Relaxed structures from a DFT study of the reaction O-H* + SiMe3(NMe2) → O-SiMe3* + HNMe2 (first ligand exchange) on hydroxylated α-Al2O3(1-102), with 4.1 terminal OH and 4.1 bridging OH per nm²

They can include metastable forms and reference structures, such as a clean host or a free molecule. Learned potentials proposed many of the starting structures, and made any amorphous part.

A slab (Al60C5H35NO100Si), relaxed in r2SCAN+rVV10 with the first 65 atoms held:
202
Lattice="10.7983 0 0 0.6738 11.2722 0 0 0 30" pbc="T T F"
H 9.309 0.597 6
H 5.128 2.852 6.002
H 0.938 5.106 6
H 7.551 7.364 6.001
H 3.372 9.616 6.002
O 9.184 0.006 6.743
O 5 2.26 6.744
O 0.815 4.515 6.743
O 7.428 6.771 6.744
O 3.245 9.024 6.744
H 6.199 1.309 7.363
H 2.016 3.564 7.362
H 8.631 5.818 7.363
H 4.444 8.073 7.362
H 11.059 10.328 7.363
O 6.59 0.655 8.027
O 2.406 2.909 8.026
O 9.019 5.164 8.027
O 4.834 7.418 8.027
O 0.65 9.673 8.026
O 1.939 0.255 8.116
O 8.552 2.51 8.116
O 4.368 4.764 8.116
O 10.981 7.018 8.116
O 6.796 9.273 8.116
Al 8.48 0.653 8.254
Al 4.296 2.907 8.255
Al 10.91 5.162 8.255
Al 6.725 7.416 8.255
Al 2.541 9.671 8.255
Al 1.013 1.689 8.575
Al 7.627 3.944 8.575
Al 3.443 6.198 8.575
Al 10.056 8.452 8.575
Al 5.872 10.707 8.576
O 10.252 0.896 9.113
O 4.387 1.123 9.067
O 6.068 3.15 9.114
O 0.202 3.378 9.067
O 1.883 5.405 9.114
O 6.816 5.633 9.067
O 8.497 7.659 9.114
O 2.631 7.887 9.067
O 4.312 9.914 9.114
O 9.245 10.141 9.067
Al 2.867 0.288 9.807
Al 9.481 2.543 9.807
Al 5.297 4.797 9.807
Al 1.112 7.052 9.807
Al 7.726 9.306 9.807
Al 6.195 1.466 9.877
Al 2.01 3.721 9.877
Al 8.624 5.976 9.878
Al 4.439 8.23 9.877
Al 11.053 10.484 9.877
O 7.992 1.322 10.22
O 1.82 1.793 10.235
O 3.807 3.576 10.22
O 8.433 4.047 10.235
O 10.421 5.831 10.22
O 4.249 6.301 10.235
O 6.236 8.085 10.22
O 10.862 8.556 10.235
O 2.051 10.34 10.22
O 6.678 10.811 10.236
O 10.096 2.155 11.537
O 5.911 4.408 11.538
O 1.727 6.662 11.538
O 8.34 8.917 11.537
O 4.156 11.171 11.538
O 5.492 1.721 11.558
O 1.309 3.977 11.557
O 7.921 6.231 11.558
O 3.737 8.485 11.558
O 10.35 10.739 11.557
Al 8.587 0.924 11.901
Al 1.106 2.06 11.93
Al 4.403 3.179 11.901
Al 7.719 4.315 11.93
Al 11.017 5.433 11.901
Al 3.535 6.569 11.931
Al 6.832 7.688 11.901
Al 10.148 8.823 11.93
Al 2.647 9.942 11.901
Al 5.964 11.077 11.931
O 7.097 0.093 12.63
O 1.232 0.348 12.611
O 2.913 2.348 12.631
O 7.845 2.603 12.609
O 9.527 4.604 12.63
O 3.661 4.857 12.612
O 5.342 6.857 12.631
O 10.275 7.111 12.611
O 1.157 9.111 12.628
O 6.09 9.365 12.612
Al 3.039 0.636 13.311
Al 6.356 1.772 13.341
Al 9.653 2.891 13.309
Al 2.171 4.026 13.341
Al 5.468 5.145 13.311
Al 8.785 6.281 13.342
Al 1.283 7.4 13.311
Al 4.599 8.535 13.342
Al 7.897 9.654 13.312
Al 11.213 10.79 13.34
O 4.847 0.542 13.706
O 9.449 0.975 13.681
O 0.664 2.798 13.703
O 5.266 3.229 13.685
O 7.276 5.052 13.705
O 1.082 5.483 13.685
O 3.091 7.306 13.706
O 7.695 7.738 13.686
O 9.705 9.558 13.704
O 3.511 9.992 13.685
O 2.326 0.903 15.007
O 6.951 1.376 15.021
O 8.939 3.162 14.999
O 2.768 3.63 15.024
O 4.753 5.412 15.006
O 9.381 5.889 15.025
O 0.569 7.667 15.006
O 5.194 8.14 15.023
O 7.182 9.919 15.007
O 1.013 10.391 15.017
Al 5.461 0.153 15.438
Al 8.749 1.231 15.363
Al 1.276 2.406 15.434
Al 4.564 3.481 15.366
Al 7.89 4.658 15.435
Al 0.38 5.738 15.364
Al 3.705 6.916 15.436
Al 6.99 7.993 15.364
Al 10.323 9.175 15.435
Al 2.804 10.249 15.364
O 4.692 1.8 16.134
O 0.505 4.056 16.131
O 7.119 6.309 16.128
O 2.935 8.565 16.132
O 9.548 10.815 16.118
O 10.559 1.574 16.158
O 6.371 3.827 16.177
O 2.187 6.083 16.178
O 8.802 8.336 16.187
O 4.614 10.591 16.182
Al 3.131 1.008 16.667
Al 9.742 3.255 16.663
Al 5.56 5.515 16.663
Al 1.374 7.773 16.664
Al 7.995 10.025 16.665
Al 6.477 2.043 16.99
Al 2.275 4.298 16.988
Al 8.893 6.549 16.979
Al 4.701 8.808 16.989
Al 11.309 11.071 16.999
O 6.391 0.185 17.122
O 2.206 2.442 17.127
O 8.82 4.693 17.123
O 4.636 6.95 17.127
O 11.251 9.209 17.123
O 8.362 2.034 17.208
O 4.168 4.296 17.218
O 10.782 6.555 17.219
O 6.595 8.804 17.215
O 2.407 11.064 17.221
H 8.794 1.366 17.871
H 4.553 3.643 17.882
H 0.372 5.899 17.881
H 6.968 8.147 17.876
H 2.789 10.408 17.882
O 9.904 0.469 18.471
O 5.777 2.683 18.507
O 1.576 4.944 18.505
O 8.191 7.151 18.516
O 4.002 9.442 18.51
H 5.673 2.088 19.25
H 1.431 4.336 19.23
H 8.005 6.478 19.174
H 3.884 8.835 19.241
H 10.449 11.19 19.276
H 7.507 10.709 19.431
H 0.694 8.786 19.815
H 9.776 8.447 19.963
H 7.606 9.077 20.107
C 7.516 10.135 20.363
C 10.634 8.863 20.492
H 8.407 1.768 20.658
H 1.648 10.769 20.717
H 6.533 10.277 20.822
N 10.413 10.265 20.837
H 10.845 8.244 21.377
C 0.814 10.851 21.424
Si 8.858 10.722 21.513
H 10.785 0.638 21.63
C 8.139 1.315 21.617
H 7.126 1.643 21.868
H 8.804 1.719 22.383
H 1.115 10.351 22.357
H 8.617 8.889 23.179
C 8.62 9.981 23.217
H 7.671 10.297 23.657
H 9.417 10.287 23.899

A slab (Al60C5H35NO100Si), relaxed in r2SCAN+rVV10 with the first 65 atoms held:
202
Lattice="10.7983 0 0 0.6738 11.2722 0 0 0 30" pbc="T T F"
H 9.309 0.597 6
H 5.128 2.852 6.002
H 0.938 5.106 6
H 7.551 7.364 6.001
H 3.372 9.616 6.002
O 9.184 0.006 6.743
O 5 2.26 6.744
O 0.815 4.515 6.743
O 7.428 6.771 6.744
O 3.245 9.024 6.744
H 6.199 1.309 7.363
H 2.016 3.564 7.362
H 8.631 5.818 7.363
H 4.444 8.073 7.362
H 11.059 10.328 7.363
O 6.59 0.655 8.027
O 2.406 2.909 8.026
O 9.019 5.164 8.027
O 4.834 7.418 8.027
O 0.65 9.673 8.026
O 1.939 0.255 8.116
O 8.552 2.51 8.116
O 4.368 4.764 8.116
O 10.981 7.018 8.116
O 6.796 9.273 8.116
Al 8.48 0.653 8.254
Al 4.296 2.907 8.255
Al 10.91 5.162 8.255
Al 6.725 7.416 8.255
Al 2.541 9.671 8.255
Al 1.013 1.689 8.575
Al 7.627 3.944 8.575
Al 3.443 6.198 8.575
Al 10.056 8.452 8.575
Al 5.872 10.707 8.576
O 10.252 0.896 9.113
O 4.387 1.123 9.067
O 6.068 3.15 9.114
O 0.202 3.378 9.067
O 1.883 5.405 9.114
O 6.816 5.633 9.067
O 8.497 7.659 9.114
O 2.631 7.887 9.067
O 4.312 9.914 9.114
O 9.245 10.141 9.067
Al 2.867 0.288 9.807
Al 9.481 2.543 9.807
Al 5.297 4.797 9.807
Al 1.112 7.052 9.807
Al 7.726 9.306 9.807
Al 6.195 1.466 9.877
Al 2.01 3.721 9.877
Al 8.624 5.976 9.878
Al 4.439 8.23 9.877
Al 11.053 10.484 9.877
O 7.992 1.322 10.22
O 1.82 1.793 10.235
O 3.807 3.576 10.22
O 8.433 4.047 10.235
O 10.421 5.831 10.22
O 4.249 6.301 10.235
O 6.236 8.085 10.22
O 10.862 8.556 10.235
O 2.051 10.34 10.22
O 6.678 10.811 10.236
O 10.096 2.154 11.536
O 5.91 4.408 11.538
O 1.727 6.662 11.538
O 8.339 8.917 11.537
O 4.156 11.171 11.538
O 5.492 1.721 11.558
O 1.309 3.976 11.557
O 7.921 6.231 11.558
O 3.737 8.485 11.558
O 10.35 10.739 11.557
Al 8.587 0.924 11.901
Al 1.106 2.06 11.93
Al 4.403 3.179 11.901
Al 7.719 4.315 11.93
Al 11.017 5.433 11.901
Al 3.536 6.569 11.931
Al 6.832 7.689 11.901
Al 10.148 8.823 11.93
Al 2.647 9.942 11.901
Al 5.965 11.078 11.931
O 7.097 0.093 12.631
O 1.232 0.348 12.611
O 2.914 2.348 12.632
O 7.844 2.602 12.609
O 9.526 4.603 12.629
O 3.661 4.857 12.612
O 5.342 6.858 12.632
O 10.275 7.111 12.61
O 1.157 9.111 12.628
O 6.09 9.366 12.613
Al 3.04 0.635 13.311
Al 6.356 1.772 13.342
Al 9.652 2.891 13.308
Al 2.171 4.026 13.341
Al 5.468 5.145 13.312
Al 8.784 6.282 13.34
Al 1.284 7.399 13.309
Al 4.601 8.535 13.343
Al 7.897 9.655 13.314
Al 11.213 10.79 13.34
O 4.847 0.542 13.708
O 9.449 0.975 13.681
O 0.664 2.798 13.701
O 5.266 3.229 13.686
O 7.275 5.053 13.704
O 1.082 5.482 13.683
O 3.093 7.306 13.707
O 7.695 7.739 13.686
O 9.705 9.559 13.704
O 3.511 9.992 13.685
O 2.322 0.901 15.006
O 6.952 1.377 15.022
O 8.935 3.163 14.997
O 2.767 3.63 15.026
O 4.754 5.414 15.007
O 9.379 5.887 15.02
O 0.57 7.663 15.002
O 5.197 8.143 15.027
O 7.186 9.922 15.011
O 1.012 10.389 15.018
Al 5.464 0.154 15.44
Al 8.749 1.232 15.364
Al 1.271 2.404 15.43
Al 4.566 3.483 15.367
Al 7.889 4.663 15.434
Al 0.376 5.738 15.361
Al 3.707 6.916 15.438
Al 6.997 7.997 15.368
Al 10.322 9.168 15.434
Al 2.801 10.246 15.361
O 4.689 1.8 16.131
O 0.505 4.055 16.125
O 7.119 6.311 16.129
O 2.936 8.566 16.134
O 9.551 10.818 16.125
O 10.556 1.575 16.156
O 6.372 3.829 16.18
O 2.189 6.082 16.178
O 8.803 8.336 16.181
O 4.608 10.593 16.182
Al 3.131 1.006 16.66
Al 9.739 3.259 16.656
Al 5.561 5.517 16.666
Al 1.376 7.766 16.661
Al 7.997 10.029 16.678
Al 6.474 2.044 16.995
Al 2.277 4.298 16.978
Al 8.891 6.552 16.989
Al 4.71 8.81 16.985
Al 11.296 11.054 17.003
O 6.388 0.188 17.126
O 2.2 2.438 17.125
O 8.821 4.696 17.122
O 4.636 6.951 17.129
O 11.253 9.198 17.117
O 8.358 2.041 17.21
O 4.167 4.295 17.216
O 10.783 6.547 17.213
O 6.6 8.807 17.22
O 2.398 11.07 17.239
H 8.782 1.377 17.879
H 4.557 3.639 17.879
H 0.372 5.889 17.873
H 6.983 8.15 17.883
H 2.788 10.402 17.882
O 9.812 0.386 18.461
O 5.76 2.684 18.508
O 1.575 4.929 18.499
O 8.189 7.184 18.506
O 4.021 9.45 18.51
H 5.587 2.062 19.216
H 1.402 4.305 19.205
H 8.054 6.57 19.229
H 3.892 8.83 19.228
H 10.215 0.434 19.353
H 2.267 1.905 19.478
H 10.244 3.031 19.655
H 1.105 9.655 20.214
H 2.531 10.689 20.325
C 2.377 2.026 20.56
H 2.792 3.023 20.737
C 10.331 3.126 20.742
C 1.617 10.396 20.84
H 3.111 1.302 20.922
N 0.074 0.275 21.042
H 10.659 4.145 20.967
H 9.323 3.018 21.148
H 9.769 10.427 21.071
Si 0.729 1.854 21.416
C 10.297 11.161 21.688
H 8.969 0.754 21.806
H 1.892 9.905 21.786
H 10.463 10.717 22.681
C 0.917 2.099 23.262
H 1.312 3.093 23.49
H 1.603 1.365 23.693
H 10.758 2.001 23.779

A slab (Al60C5H35NO100Si), relaxed in r2SCAN+rVV10 with the first 65 atoms held:
202
Lattice="10.7983 0 0 0.6738 11.2722 0 0 0 30" pbc="T T F"
H 9.309 0.597 6
H 5.128 2.852 6.002
H 0.938 5.106 6
H 7.551 7.364 6.001
H 3.372 9.616 6.002
O 9.184 0.006 6.743
O 5 2.26 6.744
O 0.815 4.515 6.743
O 7.428 6.771 6.744
O 3.245 9.024 6.744
H 6.199 1.309 7.363
H 2.016 3.564 7.362
H 8.631 5.818 7.363
H 4.444 8.073 7.362
H 11.059 10.328 7.363
O 6.59 0.655 8.027
O 2.406 2.909 8.026
O 9.019 5.164 8.027
O 4.834 7.418 8.027
O 0.65 9.673 8.026
O 1.938 0.255 8.116
O 8.552 2.51 8.116
O 4.368 4.764 8.116
O 10.981 7.018 8.116
O 6.796 9.273 8.116
Al 8.48 0.653 8.254
Al 4.296 2.907 8.255
Al 10.91 5.162 8.255
Al 6.725 7.416 8.255
Al 2.541 9.671 8.254
Al 1.013 1.689 8.575
Al 7.627 3.944 8.575
Al 3.443 6.198 8.575
Al 10.056 8.452 8.575
Al 5.872 10.707 8.576
O 10.252 0.896 9.113
O 4.387 1.123 9.067
O 6.068 3.15 9.114
O 0.202 3.378 9.067
O 1.883 5.405 9.114
O 6.816 5.632 9.067
O 8.497 7.659 9.114
O 2.631 7.887 9.067
O 4.312 9.914 9.114
O 9.245 10.141 9.067
Al 2.867 0.288 9.807
Al 9.481 2.543 9.807
Al 5.297 4.797 9.807
Al 1.112 7.052 9.807
Al 7.726 9.306 9.807
Al 6.195 1.466 9.877
Al 2.01 3.721 9.877
Al 8.624 5.976 9.878
Al 4.439 8.23 9.877
Al 11.053 10.484 9.877
O 7.992 1.322 10.22
O 1.82 1.793 10.235
O 3.807 3.576 10.22
O 8.433 4.047 10.235
O 10.421 5.831 10.22
O 4.249 6.301 10.235
O 6.236 8.085 10.22
O 10.862 8.556 10.235
O 2.051 10.34 10.22
O 6.678 10.811 10.236
O 10.096 2.154 11.536
O 5.911 4.408 11.537
O 1.727 6.663 11.538
O 8.34 8.917 11.538
O 4.156 11.171 11.538
O 5.492 1.721 11.558
O 1.309 3.977 11.557
O 7.921 6.231 11.558
O 3.737 8.485 11.558
O 10.35 10.739 11.557
Al 8.587 0.924 11.901
Al 1.107 2.06 11.93
Al 4.403 3.178 11.901
Al 7.719 4.314 11.93
Al 11.017 5.434 11.901
Al 3.535 6.569 11.93
Al 6.832 7.688 11.901
Al 10.148 8.824 11.93
Al 2.647 9.942 11.901
Al 5.964 11.078 11.931
O 7.097 0.093 12.631
O 1.232 0.348 12.611
O 2.914 2.348 12.63
O 7.845 2.602 12.609
O 9.527 4.604 12.629
O 3.661 4.857 12.611
O 5.342 6.857 12.631
O 10.275 7.111 12.611
O 1.157 9.111 12.629
O 6.09 9.365 12.613
Al 3.04 0.636 13.311
Al 6.356 1.771 13.342
Al 9.654 2.89 13.308
Al 2.171 4.026 13.341
Al 5.467 5.145 13.311
Al 8.785 6.281 13.341
Al 1.283 7.4 13.311
Al 4.599 8.535 13.342
Al 7.897 9.654 13.313
Al 11.213 10.79 13.34
O 4.848 0.541 13.706
O 9.449 0.974 13.681
O 0.665 2.799 13.701
O 5.266 3.228 13.685
O 7.276 5.051 13.704
O 1.082 5.484 13.685
O 3.091 7.306 13.706
O 7.696 7.738 13.686
O 9.705 9.559 13.704
O 3.51 9.992 13.685
O 2.326 0.903 15.005
O 6.951 1.375 15.022
O 8.939 3.162 14.996
O 2.768 3.63 15.023
O 4.753 5.412 15.005
O 9.381 5.889 15.024
O 0.569 7.669 15.006
O 5.195 8.14 15.024
O 7.183 9.919 15.01
O 1.012 10.391 15.019
Al 5.462 0.154 15.44
Al 8.749 1.232 15.365
Al 1.277 2.407 15.432
Al 4.565 3.48 15.367
Al 7.889 4.656 15.433
Al 0.38 5.737 15.365
Al 3.705 6.915 15.436
Al 6.991 7.994 15.364
Al 10.321 9.175 15.436
Al 2.804 10.249 15.364
O 4.692 1.799 16.133
O 0.506 4.055 16.13
O 7.118 6.309 16.123
O 2.935 8.565 16.131
O 9.548 10.815 16.123
O 10.561 1.573 16.153
O 6.372 3.827 16.178
O 2.187 6.083 16.177
O 8.802 8.336 16.189
O 4.615 10.59 16.18
Al 3.131 1.008 16.665
Al 9.742 3.254 16.661
Al 5.56 5.516 16.663
Al 1.376 7.771 16.664
Al 7.993 10.025 16.671
Al 6.482 2.041 16.992
Al 2.275 4.297 16.988
Al 8.891 6.544 16.974
Al 4.702 8.808 16.988
Al 11.313 11.074 16.997
O 6.389 0.184 17.127
O 2.206 2.441 17.126
O 8.819 4.691 17.119
O 4.636 6.95 17.127
O 11.25 9.209 17.127
O 8.366 2.033 17.203
O 4.169 4.295 17.217
O 10.781 6.552 17.214
O 6.595 8.804 17.222
O 2.409 11.063 17.219
H 8.825 1.366 17.866
H 4.558 3.64 17.877
H 0.37 5.903 17.884
H 6.968 8.138 17.876
H 2.802 10.404 17.878
O 9.915 0.502 18.461
O 5.774 2.679 18.508
O 1.579 4.944 18.503
O 8.179 7.138 18.507
O 4.002 9.457 18.503
H 5.607 2.057 19.218
H 1.443 4.344 19.237
H 7.998 6.472 19.173
H 3.849 8.86 19.236
H 11.067 8.353 19.325
H 10.371 11.266 19.276
H 7.959 10.673 19.597
H 8.717 9.065 19.699
C 8.477 9.968 20.263
H 1.942 10.921 20.319
C 11.096 8.069 20.381
H 10.278 7.366 20.549
H 1.235 7.537 20.573
H 8.243 1.273 20.773
N 9.685 10.589 20.791
H 7.76 9.692 21.052
C 1.756 10.581 21.342
Si 10.973 9.59 21.445
C 8.71 0.569 21.472
H 2.605 9.967 21.651
H 9.626 1.033 21.842
H 1.072 0.189 21.988
H 8.024 0.431 22.32
C 10.638 9.131 23.23
H 9.704 8.57 23.326
H 0.64 8.504 23.631
H 10.562 10.015 23.868

A slab (Al60C3H28O100Si), relaxed in r2SCAN+rVV10 with the first 65 atoms held:
192
Lattice="10.7983 0 0 0.6738 11.2722 0 0 0 30" pbc="T T F"
H 9.309 0.597 6
H 5.128 2.852 6.002
H 0.938 5.106 6
H 7.551 7.364 6.001
H 3.372 9.616 6.002
O 9.184 0.006 6.743
O 5 2.26 6.744
O 0.815 4.515 6.743
O 7.428 6.771 6.744
O 3.245 9.024 6.744
H 6.199 1.309 7.363
H 2.016 3.564 7.362
H 8.631 5.818 7.363
H 4.444 8.073 7.362
H 11.059 10.328 7.363
O 6.59 0.655 8.027
O 2.406 2.909 8.026
O 9.019 5.164 8.027
O 4.834 7.418 8.027
O 0.65 9.673 8.026
O 1.939 0.255 8.116
O 8.552 2.51 8.116
O 4.368 4.764 8.116
O 10.981 7.018 8.116
O 6.796 9.273 8.116
Al 8.48 0.653 8.254
Al 4.296 2.907 8.255
Al 10.91 5.162 8.255
Al 6.725 7.416 8.255
Al 2.541 9.671 8.255
Al 1.013 1.689 8.575
Al 7.627 3.944 8.575
Al 3.443 6.198 8.575
Al 10.056 8.452 8.575
Al 5.872 10.707 8.576
O 10.252 0.896 9.113
O 4.387 1.123 9.067
O 6.068 3.15 9.114
O 0.202 3.378 9.067
O 1.883 5.405 9.114
O 6.816 5.633 9.067
O 8.497 7.659 9.114
O 2.631 7.887 9.067
O 4.312 9.914 9.114
O 9.245 10.141 9.067
Al 2.867 0.288 9.807
Al 9.481 2.543 9.807
Al 5.297 4.797 9.807
Al 1.112 7.052 9.807
Al 7.726 9.306 9.807
Al 6.195 1.466 9.877
Al 2.01 3.721 9.877
Al 8.624 5.976 9.878
Al 4.439 8.23 9.877
Al 11.053 10.484 9.877
O 7.992 1.322 10.22
O 1.82 1.793 10.235
O 3.807 3.576 10.22
O 8.433 4.047 10.235
O 10.421 5.831 10.22
O 4.249 6.301 10.235
O 6.236 8.085 10.22
O 10.862 8.556 10.235
O 2.051 10.34 10.22
O 6.678 10.811 10.236
O 10.096 2.153 11.538
O 5.911 4.408 11.537
O 1.727 6.662 11.537
O 8.341 8.918 11.538
O 4.156 11.172 11.537
O 5.492 1.722 11.558
O 1.308 3.975 11.557
O 7.921 6.231 11.557
O 3.737 8.486 11.557
O 10.35 10.739 11.558
Al 8.587 0.925 11.901
Al 1.106 2.06 11.93
Al 4.403 3.179 11.901
Al 7.72 4.315 11.931
Al 11.017 5.433 11.901
Al 3.536 6.569 11.931
Al 6.832 7.688 11.901
Al 10.149 8.823 11.931
Al 2.647 9.942 11.901
Al 5.964 11.078 11.931
O 7.097 0.094 12.63
O 1.232 0.348 12.611
O 2.913 2.348 12.631
O 7.846 2.602 12.611
O 9.527 4.603 12.629
O 3.661 4.856 12.611
O 5.342 6.857 12.63
O 10.275 7.111 12.61
O 1.157 9.111 12.629
O 6.09 9.366 12.612
Al 3.038 0.636 13.312
Al 6.355 1.771 13.341
Al 9.653 2.891 13.311
Al 2.171 4.025 13.342
Al 5.469 5.145 13.31
Al 8.785 6.281 13.341
Al 1.284 7.399 13.31
Al 4.6 8.536 13.341
Al 7.898 9.654 13.312
Al 11.213 10.789 13.341
O 4.847 0.541 13.706
O 9.45 0.974 13.684
O 0.663 2.798 13.706
O 5.266 3.228 13.684
O 7.277 5.051 13.703
O 1.081 5.482 13.683
O 3.093 7.306 13.703
O 7.695 7.739 13.684
O 9.705 9.562 13.709
O 3.509 9.993 13.685
O 2.323 0.904 15.006
O 6.952 1.374 15.021
O 8.941 3.16 15.005
O 2.766 3.63 15.025
O 4.754 5.413 15.003
O 9.382 5.886 15.02
O 0.57 7.664 15.003
O 5.198 8.142 15.022
O 7.188 9.922 15.009
O 1.009 10.394 15.019
Al 5.463 0.148 15.435
Al 8.751 1.231 15.363
Al 1.274 2.406 15.438
Al 4.564 3.486 15.363
Al 7.891 4.661 15.434
Al 0.379 5.739 15.364
Al 3.707 6.916 15.434
Al 6.994 7.996 15.364
Al 10.323 9.168 15.438
Al 2.801 10.247 15.364
O 4.69 1.801 16.128
O 0.51 4.059 16.139
O 7.119 6.311 16.124
O 2.937 8.563 16.127
O 10.555 1.579 16.175
O 6.371 3.827 16.174
O 2.188 6.082 16.17
O 8.8 8.337 16.177
O 4.614 10.592 16.178
O 9.554 10.824 16.154
Al 3.131 1.004 16.663
Al 9.747 3.265 16.67
Al 5.563 5.518 16.663
Al 1.379 7.767 16.663
Al 7.991 10.023 16.678
Al 6.451 2.043 16.981
Al 2.282 4.301 16.988
Al 8.886 6.552 16.987
Al 4.706 8.807 16.987
Al 11.311 11.05 17.008
O 6.388 0.188 17.125
O 2.207 2.439 17.13
O 8.813 4.696 17.118
O 4.635 6.949 17.123
O 11.253 9.197 17.115
O 8.343 2.04 17.201
O 4.172 4.295 17.213
O 10.779 6.55 17.213
O 6.596 8.805 17.219
O 2.407 11.058 17.216
H 8.711 1.376 17.846
H 4.561 3.643 17.877
H 0.364 5.907 17.885
H 6.983 8.149 17.883
H 2.798 10.403 17.879
O 9.959 0.367 18.536
O 5.769 2.685 18.504
O 1.608 4.965 18.501
O 8.179 7.191 18.496
O 3.999 9.447 18.499
H 5.613 2.076 19.226
H 10.448 3.365 19.199
H 3.882 8.853 19.241
H 1.573 4.434 19.296
H 8.079 6.611 19.251
H 1.949 1.485 19.544
H 8.83 2.973 19.796
Si 10.375 0.993 19.984
C 9.896 2.811 19.973
H 2.469 11.138 20.237
C 1.417 0.889 20.291
H 10.149 3.299 20.919
H 8.354 0.196 21.169
C 9.432 0.107 21.327
H 1.667 1.282 21.281
H 10.35 10.314 21.327
H 9.659 0.506 22.318
